Relaxed structures: amorphous SiO2/HfO2 with an oxide layer of 75% Sn and 25% Po

Each slab has the added oxide between SiO2 below and HfO2 above. Learned potentials melted, quenched and relaxed it. DFT then relaxed only its middle, for up to 12 steps.

A slab (Hf24O112Po2Si24Sn6), relaxed in r2SCAN:
168
Lattice="10.5 0 0 0 10.5 0 0 0 30" pbc="T T F"
O 3.967 4.629 5.458
O 3.258 1.998 5.694
O 1.226 3.705 5.75
O 4.621 7.228 5.791
Si 2.859 3.557 6.053
O 6.643 5.344 6.121
Si 5.016 5.669 6.205
O 9.648 1.973 6.522
O 9.304 4.615 6.501
O 6.356 9.007 6.456
O 3.869 9.921 6.51
O 8.404 7.239 6.559
Si 10.417 3.417 6.732
Si 4.815 8.59 6.725
O 8.76 9.915 6.683
Si 3.644 0.997 6.94
Si 8.084 5.656 6.886
Si 7.81 8.662 7.088
Si 8.967 0.831 7.47
O 5.014 1.647 7.529
O 2.965 3.715 7.665
O 4.716 5.544 7.783
O 7.546 1.38 8.029
O 2.458 1.23 8.082
O 0.539 3.223 8.251
O 4.599 8.04 8.255
O 2.336 6.853 8.438
O 8.011 5.58 8.514
Si 2.073 2.758 8.617
Si 6.07 1.26 8.676
Si 3.93 6.607 8.681
O 7.625 8.585 8.721
O 9.85 0.458 8.765
O 5.637 10.237 9.044
O 10.43 6.488 9.239
O 0.984 8.976 9.33
Si 1.222 7.375 9.425
Si 9.048 5.832 9.74
Si 6.728 9.293 9.885
O 5.943 2.145 10.007
Si 9.161 0.656 10.224
O 2.374 3.1 10.152
O 4.14 6.192 10.214
O 9.64 4.437 10.315
O 8.619 2.109 10.564
O 7.886 10.222 10.591
O 1.789 7.11 10.957
O 6.05 8.389 11.037
Si 0.744 9.476 10.951
O 10.499 0.415 11.088
O 8.572 6.639 11.057
Si 8.925 3.449 11.347
O 4.166 0.754 11.465
Si 5.258 1.932 11.46
Si 3.192 6.452 11.499
Si 2.885 3.489 11.653
O 10.128 8.58 11.739
O 4.492 3.332 11.781
O 2.082 9.602 11.822
O 7.564 4.115 11.876
O 2.639 5.039 12.064
O 10.005 3.22 12.536
O 3.984 7.454 12.484
Si 5.622 7.767 12.51
Po 10.082 6.67 12.581
O 6.292 1.612 12.664
O 2.121 2.495 12.671
O 6.189 6.257 12.686
Sn 2.729 0.617 12.82
Si 7.209 5.106 13.135
O 0.371 0.782 13.737
O 8.581 5.806 13.673
O 6.094 8.788 13.675
Si 10.25 2.331 13.855
O 6.627 4.071 14.242
O 10.016 8.044 14.206
Po 9.2 10.043 14.216
O 8.707 1.85 14.303
O 3.687 0.83 14.527
Hf 6.694 2.119 14.47
O 1.617 5.988 14.663
O 2.449 9.135 14.929
O 0.5 3.132 14.996
O 4.708 7.249 15.532
Sn 2.778 7.256 15.613
O 6.906 0.204 15.665
Sn 5.95 8.801 15.748
Si 3.05 10.417 15.747
O 9.922 9.862 16.046
Hf 0.957 4.666 16.13
O 7.804 7.934 16.061
Sn 9.825 7.669 16.233
O 5.74 2.484 16.278
O 9.85 5.67 16.27
O 1.963 0.751 16.592
O 4.283 9.872 16.699
O 3.025 5.382 16.881
O 6.636 5.446 16.872
O 1.26 7.684 16.949
O 8.896 1.686 17.192
Hf 5.246 4.216 17.307
Sn 7.022 1.409 17.524
Hf 0.244 1.075 17.551
O 0.542 3.413 17.765
O 5.953 8.29 17.869
Hf 7.369 6.889 17.973
O 9.402 7.483 18.23
O 6.642 3.204 18.508
O 3.562 3.495 18.572
O 0.141 9.826 18.611
O 6.148 0.268 18.842
Sn 3.15 5.601 18.932
O 3.045 7.683 18.889
Hf 4.429 9.274 18.917
Hf 0.836 7.826 19.006
O 5.133 5.451 19.086
O 3.45 0.447 19.409
O 1.173 5.67 19.374
O 0.504 1.625 19.515
O 7.664 5.923 19.643
Hf 0.17 3.666 19.703
O 8.542 0.957 20.038
Hf 3.471 2.244 20.132
Hf 6.903 4.264 20.203
Hf 10.236 10.446 20.517
O 8.783 3.581 20.586
O 5.379 9.011 20.627
Hf 7.07 10.361 20.637
O 1.833 3.321 20.737
O 1.207 8.803 20.671
O 5.207 3.045 20.767
O 8.617 9.066 20.755
O 6.91 1.72 22.35
O 10.408 1.717 22.347
O 3.413 6.968 22.35
O 10.411 6.967 22.347
O 3.413 1.718 22.351
O 6.906 6.968 22.352
O 3.414 4.245 22.542
O 6.907 4.246 22.544
O 10.412 4.243 22.542
O 3.413 9.494 22.543
O 6.909 9.496 22.541
O 10.411 9.495 22.542
Hf 1.663 3.129 22.83
Hf 5.16 3.128 22.834
Hf 8.66 3.129 22.831
Hf 1.661 8.38 22.828
Hf 5.161 8.378 22.832
Hf 8.66 8.38 22.831
Hf 3.413 0.464 23.934
Hf 6.911 0.465 23.934
Hf 10.412 0.467 23.931
Hf 3.413 5.714 23.933
Hf 6.91 5.714 23.935
Hf 10.412 5.715 23.93
O 1.657 1.76 24.304
O 5.165 1.758 24.31
O 8.663 1.759 24.306
O 1.658 7.009 24.3
O 5.161 7.007 24.308
O 8.663 7.006 24.301
O 1.664 4.567 24.357
O 5.159 4.564 24.365
O 8.66 4.565 24.357
O 1.663 9.819 24.355
O 5.162 9.816 24.361
O 8.66 9.817 24.357

A slab (Hf24O112Po2Si24Sn6), relaxed in r2SCAN:
168
Lattice="10.5 0 0 0 10.5 0 0 0 30" pbc="T T F"
O 2.502 4.258 5.349
O 5.231 5.897 5.571
O 10.445 3.09 5.768
Si 3.899 4.96 5.999
O 7.493 2.953 6.193
O 7.966 6.501 6.228
O 4.702 3.563 6.326
Si 1.437 3.488 6.362
Si 9.06 3.06 6.708
Si 6.396 6.218 6.715
O 0.376 6.528 6.741
O 2.119 2.193 7.026
O 3.147 6.063 6.971
Si 6.14 3.351 7.075
Si 9.309 6.097 7.111
O 9.16 4.525 7.352
O 5.918 7.503 7.571
O 9.197 1.808 7.741
O 1.319 4.409 7.722
O 6.425 4.864 7.652
Si 1.668 5.991 7.662
O 5.834 2.175 8.145
O 5.696 10.062 8.31
O 3.481 0.656 8.391
Si 2.323 1.757 8.579
O 9.209 6.753 8.559
Si 6.169 8.598 8.731
Si 5.029 0.92 8.81
O 7.749 8.847 8.922
O 0.892 1.212 9.1
O 1.892 6.64 9.141
Si 9.854 1.72 9.224
O 3.013 2.833 9.561
Si 8.686 7.761 9.673
O 9.774 3.193 9.927
O 5.513 7.999 10.107
O 9.156 0.67 10.203
O 5.213 0.918 10.427
O 9.837 8.602 10.405
Si 1.877 6.17 10.668
O 3.074 5.093 10.768
O 7.807 7.043 10.849
O 0.384 5.526 10.873
Si 2.891 3.525 11.016
Si 10.468 3.972 11.153
Si 9.466 9.959 11.228
Si 6.31 7.38 11.378
O 1.375 3.272 11.523
O 2.238 7.169 11.884
O 2.508 0.724 12.002
O 5.767 6.014 12.043
O 8.067 9.832 12.043
O 3.988 3.081 12.1
Sn 4.41 1.171 12.172
O 0.22 10.089 12.197
O 9.481 4.026 12.441
O 6.044 8.373 12.65
Si 1.257 0.533 12.985
O 6.357 1.571 13.002
O 0.375 1.867 13.379
Si 2.554 6.761 13.448
Si 5.387 5.529 13.524
Po 6.817 9.929 13.636
O 6.168 4.14 13.716
O 3.786 5.649 13.693
O 4.615 10.417 13.77
Sn 10.04 5.086 13.956
O 1.223 5.974 13.975
O 8.445 6.159 14.09
O 2.99 8.08 14.187
Si 6.489 2.66 14.26
O 1.636 10.485 14.459
O 9.101 10.266 14.621
Sn 9.764 1.648 14.937
O 7.973 2.462 14.856
O 5.967 6.41 14.9
Sn 3.292 9.735 15.246
O 5.373 2.365 15.379
O 10.27 3.737 15.437
Si 7.581 6.613 15.367
O 7.667 8.264 15.482
O 10.193 7.981 15.715
Si 9.074 9.115 15.798
O 2.59 6.53 16.307
O 4.763 8.808 16.296
O 3.248 1.028 16.494
O 0.406 1.806 16.607
Sn 4.461 6.853 16.629
Hf 4.086 2.958 16.747
O 7.991 5.836 16.701
Si 0.524 3.561 16.948
O 4.914 4.873 17.03
O 1.97 9.243 16.967
Hf 1.025 7.397 17.094
O 8.96 10.024 17.096
O 2.13 3.56 17.29
O 0.263 5.274 17.334
Sn 1.676 0.547 17.74
Hf 8.734 4.952 18.409
O 4.808 2.641 18.485
O 10.303 3.309 18.525
O 4.727 6.947 18.62
O 10.239 8.284 18.619
O 7.052 0.771 18.714
O 7.257 3.594 18.714
O 1.912 6.846 18.886
O 6.993 8.821 18.929
Po 5.343 10.151 18.995
O 0.18 0.541 19.086
Hf 5.483 4.851 19.115
Hf 8.851 9.846 19.084
O 2.88 0.922 19.285
Hf 1.463 4.841 19.317
O 7.318 6.005 19.302
O 3.47 4.529 19.542
O 10.042 5.662 19.808
Hf 7.079 2.184 20.249
Hf 3.679 2.447 20.276
Hf 10.291 2.104 20.386
Hf 3.424 7.064 20.431
Hf 0.295 7.457 20.407
Hf 6.772 7.48 20.44
O 8.707 0.831 20.573
O 5.279 0.988 20.571
O 1.635 3.132 20.653
O 5.106 8.757 20.72
O 8.799 3.376 20.814
O 5.489 3.498 20.813
O 5.253 6.135 20.837
O 8.821 8.458 20.784
O 1.936 8.595 20.851
O 1.8 5.922 21.045
O 0.049 2.275 22.484
O 3.547 2.275 22.485
O 7.049 2.277 22.483
O 0.05 7.525 22.486
O 3.548 7.525 22.487
O 7.052 7.526 22.486
O 0.055 4.802 22.681
O 3.553 4.801 22.68
O 7.054 4.803 22.678
O 0.053 10.051 22.68
O 3.552 10.05 22.681
O 7.053 10.052 22.678
Hf 1.803 3.686 22.97
Hf 5.304 3.688 22.968
Hf 8.803 3.688 22.968
Hf 1.802 8.937 22.972
Hf 5.303 8.938 22.97
Hf 8.802 8.938 22.971
Hf 0.053 1.024 24.068
Hf 3.554 1.024 24.069
Hf 7.054 1.024 24.067
Hf 0.055 6.273 24.071
Hf 3.555 6.271 24.071
Hf 7.055 6.273 24.07
O 1.8 2.316 24.443
O 5.301 2.318 24.439
O 8.8 2.318 24.44
O 1.8 7.566 24.446
O 5.301 7.567 24.442
O 8.803 7.567 24.444
O 1.806 5.125 24.495
O 5.306 5.126 24.494
O 8.804 5.126 24.494
O 1.804 10.375 24.495
O 5.305 10.376 24.493
O 8.803 10.376 24.494

A slab (Hf24O112Po2Si24Sn6), relaxed in r2SCAN:
168
Lattice="10.5 0 0 0 10.5 0 0 0 29" pbc="T T F"
O 4.016 4.548 5.108
O 1.372 5.433 5.228
O 9.2 5.596 5.18
O 5.059 8.904 5.189
O 6.581 5.103 5.314
O 3.246 7.139 5.288
O 7.426 7.683 5.354
O 7.062 10.428 5.426
O 5.934 2.507 5.472
O 8.515 2.015 5.575
O 2.529 9.743 5.566
O 0.161 3.307 5.748
Si 2.9 5.617 5.696
Si 5.436 4.038 5.78
Si 7.759 6.128 5.763
O 0.315 0.647 5.878
Si 0.003 4.905 5.901
Si 3.629 8.592 5.86
Si 6.535 8.962 5.855
Si 7.073 1.446 6.006
Si 9.963 1.967 6.278
Si 1.467 10.311 6.651
O 2.956 5.472 7.321
O 5.168 4.098 7.395
O 7.894 6.068 7.374
O 0.84 8.974 7.37
O 10.377 5.223 7.5
O 3.792 8.636 7.496
O 6.391 8.9 7.494
O 7.075 1.338 7.624
O 2.117 0.875 7.725
O 9.82 1.981 7.898
O 5.305 6.587 7.854
Si 4.356 5.309 8.119
O 4.625 1.343 8.204
Si 5.158 8.145 8.237
Si 9.157 5.873 8.353
Si 0.244 8.613 8.82
Si 3.139 1.217 8.923
Si 6.122 1.588 8.89
O 9.731 7.344 8.858
O 10.072 10.053 9.193
Si 9.9 1.151 9.287
O 2.973 2.682 9.536
O 8.505 4.982 9.479
O 6.651 2.99 9.635
O 3.884 5.078 9.643
O 5.085 8.269 9.84
O 1.466 8.354 9.862
O 6.242 0.39 10.02
O 2.754 0.172 10.106
O 8.513 1.352 10.059
O 0.494 1.841 10.274
Si 7.813 3.892 10.439
Si 3.032 3.964 10.491
O 1.439 4.247 10.855
Si 2.08 9.428 10.925
Si 7.525 0.495 11.011
O 9.218 3.485 11.215
Si 0.294 3.126 11.251
Si 4.768 8.12 11.445
O 8.49 9.768 11.48
O 6.999 4.635 11.595
O 3.366 8.896 11.735
O 3.901 3.74 11.839
O 4.463 6.602 11.893
O 0.763 9.702 11.907
O 7.016 1.307 12.321
O 6.031 8.703 12.285
Sn 5.317 4.975 12.445
Si 9.76 9.581 12.531
O 0.58 2.782 12.816
O 9.253 8.175 13.237
O 9.625 0.27 13.635
O 1.956 7.661 13.6
O 6.614 6.243 13.677
Sn 7.308 8.163 13.729
Sn 7.953 1.186 14.028
O 8.729 2.98 14.179
Si 10.331 3.249 14.172
O 5.547 4.112 14.29
O 10.24 4.907 14.256
O 2.554 4.486 14.367
Sn 1.301 6.025 14.361
O 6.894 9.933 14.637
O 3.966 9.597 14.985
Po 7.453 5.212 15.267
Sn 2.297 8.619 15.346
Sn 5.251 0.433 15.432
O 0.487 2.547 15.467
O 6.827 1.75 15.6
O 4.009 2.056 15.734
Po 3.979 4.165 15.724
O 7.838 7.232 15.679
O 0.894 9.99 15.702
O 0.756 7.154 15.908
O 3.454 6.895 15.993
Hf 0.518 1.041 16.726
O 6.349 5.567 16.986
O 9.057 0.745 17.281
O 5.461 0.436 17.44
O 8.6 3.483 17.386
O 2.652 3.505 17.462
O 2.336 0.809 17.612
O 2.243 8.664 17.599
Hf 7.422 1.911 17.658
O 5.645 3.081 17.707
O 9.104 8.598 17.688
Hf 0.347 7.465 17.815
O 5.66 8.173 17.773
Hf 7.531 7.228 17.876
Hf 3.784 7.258 17.911
Hf 3.942 1.892 18.029
O 9.445 6.058 17.985
O 1.806 6.236 18.489
O 4.186 5.602 18.917
O 0.377 0.488 19.02
Hf 9.067 4.413 19.076
Hf 5.827 4.495 19.144
Hf 9.124 9.984 19.126
O 7.337 0.51 19.199
Hf 2.271 4.463 19.163
Hf 5.661 9.72 19.176
Hf 2.162 9.963 19.201
O 7.366 5.759 19.331
O 3.981 0.487 19.512
O 0.426 3.639 19.527
O 7.452 3.148 19.628
O 0.452 8.524 19.63
O 3.871 8.479 19.64
O 7.423 8.498 19.623
O 3.929 3.19 19.68
O 2.181 4.419 21.284
O 5.683 4.42 21.284
O 9.181 4.419 21.283
O 2.179 9.671 21.296
O 5.682 9.67 21.294
O 9.179 9.67 21.299
O 2.181 1.89 21.483
O 5.678 1.891 21.484
O 9.179 1.891 21.485
O 2.181 7.145 21.488
O 5.679 7.144 21.487
O 9.181 7.144 21.488
Hf 0.43 3.005 21.765
Hf 3.93 3.004 21.767
Hf 7.429 3.006 21.766
Hf 0.43 8.258 21.78
Hf 3.931 8.257 21.778
Hf 7.43 8.258 21.779
Hf 2.18 0.421 22.878
Hf 5.679 0.419 22.877
Hf 9.178 0.423 22.879
Hf 2.18 5.666 22.87
Hf 5.679 5.666 22.87
Hf 9.179 5.665 22.87
O 0.43 4.37 23.24
O 3.931 4.37 23.241
O 7.433 4.371 23.24
O 0.43 1.567 23.295
O 3.928 1.565 23.298
O 7.428 1.567 23.296
O 0.43 6.811 23.299
O 3.928 6.811 23.3
O 7.428 6.811 23.299
O 0.431 9.625 23.255
O 3.934 9.623 23.252
O 7.428 9.624 23.255

A slab (Hf24O112Po2Si24Sn6), relaxed in r2SCAN:
168
Lattice="10.5 0 0 0 10.5 0 0 0 29" pbc="T T F"
O 6.726 3.791 5.033
O 4.233 2.712 5.103
O 1.91 1.123 5.492
O 9.252 4.657 5.529
Si 5.255 3.833 5.718
O 4.84 5.424 5.696
O 0.233 6.815 5.846
O 0.331 9.541 5.868
Si 3.357 1.663 6.019
Si 7.985 3.82 6.061
O 4.16 0.255 6.247
O 8.543 8.26 6.321
O 8.288 2.269 6.379
Si 10.364 5.351 6.484
Si 10.164 8.204 6.481
Si 1.011 0.326 6.593
O 1.026 4.237 6.627
O 6.202 9.382 6.72
O 4.175 7.852 6.853
Si 4.406 6.244 7.062
Si 4.647 9.438 7.1
O 10.489 1.35 7.299
O 2.946 2.609 7.3
O 5.408 3.419 7.314
Si 7.622 9.087 7.374
O 7.623 4.59 7.451
O 3.037 5.492 7.453
Si 8.918 1.454 7.617
Si 2.288 4.052 7.628
O 8.337 10.475 7.711
O 1.908 10.267 7.818
O 9.9 5.67 8.016
O 10.433 8.205 8.095
Si 6.268 4.406 8.304
O 5.475 5.844 8.271
O 4.267 9.809 8.641
O 7.386 8.302 8.759
O 8.599 2.178 9.015
Si 10.288 6.881 9.022
Si 2.817 10.386 9.121
O 2.212 3.915 9.274
O 2.863 1.399 9.64
O 6.279 3.863 9.787
O 1.046 6.665 10.034
O 9.098 7.131 10.091
Si 7.936 8.22 10.248
Si 2.088 2.652 10.3
O 2.099 9.519 10.258
O 0.467 2.545 10.38
Si 9.389 2.4 10.465
O 8.183 9.79 10.499
O 6.701 1.64 11.146
Si 6.9 3.28 11.15
O 8.524 3.624 11.12
Si 7.751 0.45 11.526
O 9.161 1.229 11.56
Si 1.205 6.789 11.65
O 7.068 7.771 11.556
O 2.708 2.608 11.824
Si 2.112 9.577 11.875
O 2 5.477 12.204
O 2.214 7.978 12.205
O 3.386 -0.001 12.333
O 6.269 4.001 12.411
O 10.288 6.989 12.433
O 0.806 10.225 12.54
O 7.139 10.143 12.803
Si 3.29 1.521 12.937
Si 6.959 8.533 12.984
O 4.75 1.921 13.509
O 5.56 8.149 13.684
O 9.754 1.583 14.109
Sn 5.351 3.718 14.135
Sn 2.392 5.757 14.102
O 8.071 8.071 14.116
O 2.278 1.456 14.244
Sn 9.995 7.343 14.367
Sn 0.683 0.214 14.49
Po 9.294 3.42 14.509
O 3.311 4.09 14.512
O 5.819 5.588 14.484
O 0.589 5.714 14.849
Si 5.199 7.024 14.802
O 7.298 2.874 14.939
O 0.607 8.802 14.918
O 3.593 7.008 15.003
O 7.911 10.481 15.799
Sn 6.475 1.342 15.99
O 5.046 2.949 16.102
O 10.185 3.449 16.231
O 5.922 7.477 16.215
O 9.147 7.173 16.25
Sn 7.686 8.6 16.299
O 5.098 0.044 16.367
O 0.714 0.495 16.449
Po 2.779 2.771 16.379
O 3.362 4.441 17.509
O 8.992 8.995 17.943
O 6.468 1.845 18.03
O 1.389 2.406 18.042
O 3.82 1.748 18.057
O 8.876 5.254 18.067
O 0.899 5.377 18.099
O 3.889 8.767 18.119
O 6.493 8.856 18.114
Hf 10.361 0.041 18.151
O 9.225 1.771 18.174
O 6.028 5.29 18.169
Hf 10.146 7.004 18.236
O 0.993 8.648 18.151
Hf 10.15 3.623 18.339
Hf 5.181 7.176 18.299
Hf 5.049 3.504 18.405
Hf 4.947 10.464 18.384
O 3.533 6.758 19.426
Hf 2.262 5.189 19.574
Hf 7.593 5.281 19.608
Hf 2.38 8.676 19.553
Hf 2.424 1.813 19.691
Hf 7.788 1.772 19.664
O 8.783 7.105 19.744
Hf 7.768 8.911 19.721
O 3.481 0.02 19.841
O 1.006 0.184 19.881
O 3.595 3.567 19.884
O 8.754 3.575 19.897
O 6.262 0.076 20.04
O 8.849 0.05 19.961
O 6.232 7.132 20.033
O 6.266 3.52 20.058
O 0.94 3.583 20.12
O 1.031 7.005 20.088
O 2.132 1.817 21.739
O 7.382 1.82 21.738
O 2.129 5.308 21.74
O 7.381 5.31 21.74
O 2.128 8.808 21.736
O 7.378 8.813 21.735
O 4.854 1.81 21.939
O 10.103 1.811 21.933
O 4.852 5.308 21.939
O 10.102 5.31 21.936
O 4.849 8.806 21.933
O 10.101 8.812 21.927
Hf 0.716 0.061 22.218
Hf 5.963 0.058 22.22
Hf 0.718 3.561 22.223
Hf 5.969 3.56 22.226
Hf 0.715 7.06 22.219
Hf 5.964 7.058 22.222
Hf 3.38 1.807 23.326
Hf 8.63 1.809 23.323
Hf 3.378 5.305 23.328
Hf 8.63 5.31 23.325
Hf 3.377 8.804 23.323
Hf 8.629 8.81 23.319
O 2.082 0.062 23.692
O 4.522 0.052 23.746
O 7.333 0.064 23.692
O 9.774 0.058 23.744
O 2.085 3.56 23.701
O 7.336 3.563 23.702
O 9.777 3.559 23.746
O 2.081 7.057 23.695
O 7.333 7.065 23.693
O 9.774 7.063 23.744
O 4.528 3.556 23.752
O 4.523 7.057 23.75

A slab (Hf24O112Po2Si24Sn6), relaxed in r2SCAN:
168
Lattice="10.5 0 0 0 10.5 0 0 0 30" pbc="T T F"
O 2.177 1.953 5.235
O 4.917 3.121 5.497
O 10.025 1.533 5.653
O 7.594 2.522 5.749
O 1.139 9.95 5.755
O 7.888 10.375 5.882
Si 1.027 1.058 6.013
Si 3.613 2.255 6.008
O 4.228 0.771 6.181
Si 8.544 1.323 6.297
Si 6.32 3.353 6.334
O 6.665 4.953 6.341
O 7.317 7.693 6.279
O 0.892 7.412 6.493
O 9.104 5.886 6.614
O 3.289 8.769 6.633
O 0.946 4.78 6.835
Si 1.653 8.799 6.802
Si 7.544 6.204 6.921
Si 7.343 9.203 6.882
Si 0.102 6.146 7.143
Si 4.272 9.977 7.151
O 3.107 3.1 7.308
O 5.803 9.532 7.273
O 1.308 1.248 7.618
O 6.145 2.661 7.812
Si 2.081 4.221 7.843
O 8.712 1.345 7.942
O 3.034 5.487 8.198
O 8.376 9.32 8.162
O 1.35 9.315 8.343
O 3.615 0.023 8.536
O 7.179 6.339 8.5
Si 2.012 0.276 8.73
O 10.498 6.438 8.723
Si 8.544 0.18 9.066
Si 6.254 3.459 9.247
O 1.35 3.666 9.221
O 5.197 4.657 9.196
O 7.709 4.163 9.602
Si 3.895 5.493 9.64
O 9.799 10.204 9.916
O 7.289 0.414 10.043
Si 7.568 5.768 9.957
O 1.658 0.689 10.244
Si 10.45 6.615 10.278
O 5.898 2.546 10.51
O 4.271 6.844 10.451
O 8.848 6.601 10.58
O 0.856 7.868 10.666
Si 1.564 4.146 10.772
O 3.097 4.629 10.781
Si 0.287 0.273 11.025
Si 6.271 1.097 11.092
O 0.487 5.325 11.076
O 4.885 0.311 11.229
O 6.628 5.847 11.277
O 9.971 1.503 11.607
O 3.008 9.111 11.811
O 1.311 3.194 12.05
Si 1.545 8.48 12.006
Sn 5.221 6.833 12.271
O 0.575 9.769 12.263
Si 4.276 9.906 12.423
O 6.953 1.184 12.573
O 5.401 8.749 12.683
Si 0.028 2.489 12.758
O 9.168 3.367 12.954
O 1.634 7.268 13.03
Po 8.473 5.611 13.243
O 4.289 5.828 13.668
O 4.019 0.287 13.75
Sn 7.484 2.567 13.834
O 6.916 7.047 13.751
O 9.411 7.699 13.828
O 6.963 4.431 13.989
O 0.46 1.668 14.052
Po 7.749 8.918 14.344
Sn 0.605 6.831 14.614
O 9.899 5.26 14.669
O 1.726 9.264 15.09
Si 3.871 5.99 15.22
O 8.501 1.766 15.312
O 2.254 6.023 15.431
O 5.934 9.745 15.435
O 6.027 1.975 15.485
O 9.494 9.798 15.543
Hf 0.701 0.479 15.6
Hf 4.434 0.711 15.65
O 2.548 1.548 15.823
O 4.207 7.527 15.801
O 4.472 5.001 16.34
O 7.667 8.064 16.301
Si 7.389 1.896 16.509
O 0.367 7.199 16.585
Sn 2.406 8.34 16.714
Sn 5.69 8.462 16.931
O 3.935 9.654 17.149
Hf 9.51 8.659 17.223
O 7.52 3.274 17.28
O 7.454 0.645 17.495
O 0.589 1.448 17.534
O 0.873 9.51 17.512
Sn 2.35 2.422 17.685
O 4.186 1.586 17.787
O 2.308 4.363 18.123
O 5.559 6.933 18.237
Hf 0.574 5.712 18.318
O 2.488 7.115 18.323
Hf 4.358 5.228 18.357
O 9.671 4.472 18.511
O 9.448 7.118 18.553
O 5.976 9.466 18.75
O 5.794 4.224 19.049
O 9.314 9.748 18.976
Hf 7.852 3.886 19.097
Hf 0.741 0.178 19.348
Hf 4.304 0.193 19.33
O 2.5 9.784 19.425
Hf 7.577 0.291 19.5
O 2.19 1.785 19.634
O 8.847 2.014 19.627
O 5.905 1.427 19.863
Hf 5.944 7.585 20.163
O 7.608 5.954 20.317
O 0.751 6.086 20.27
O 4.018 6.068 20.302
Hf 2.483 7.832 20.273
Hf 9.335 7.855 20.359
O 0.61 8.745 20.492
O 4.323 8.683 20.528
O 7.555 8.772 20.549
O 7.549 3.429 21.211
O 0.562 3.404 21.273
O 4.048 3.388 21.263
O 0.451 0.835 21.397
O 4.008 0.841 21.434
O 7.696 0.848 21.534
Hf 2.311 2.41 21.654
Hf 5.756 2.389 21.682
Hf 9.339 2.374 21.684
O 2.312 6.825 22.082
O 5.814 6.824 22.076
O 9.326 6.821 22.081
Hf 0.584 5.287 22.28
Hf 4.084 5.291 22.279
Hf 7.588 5.288 22.278
O 5.822 9.397 22.747
O 2.333 4.302 22.777
O 5.834 4.305 22.776
O 9.332 4.298 22.786
O 2.317 9.396 22.758
O 9.317 9.392 22.761
Hf 0.562 10.494 23.306
Hf 4.064 10.497 23.296
Hf 7.565 10.496 23.307
O 2.322 1.332 23.461
O 5.821 1.332 23.463
O 9.323 1.328 23.479
Hf 2.319 7.727 23.887
Hf 5.82 7.732 23.882
Hf 9.323 7.724 23.889
O 0.574 6.473 24.025
O 4.073 6.477 24.019
O 7.574 6.479 24.016
O 0.569 8.914 24.607
O 4.075 8.918 24.599
O 7.563 8.917 24.607
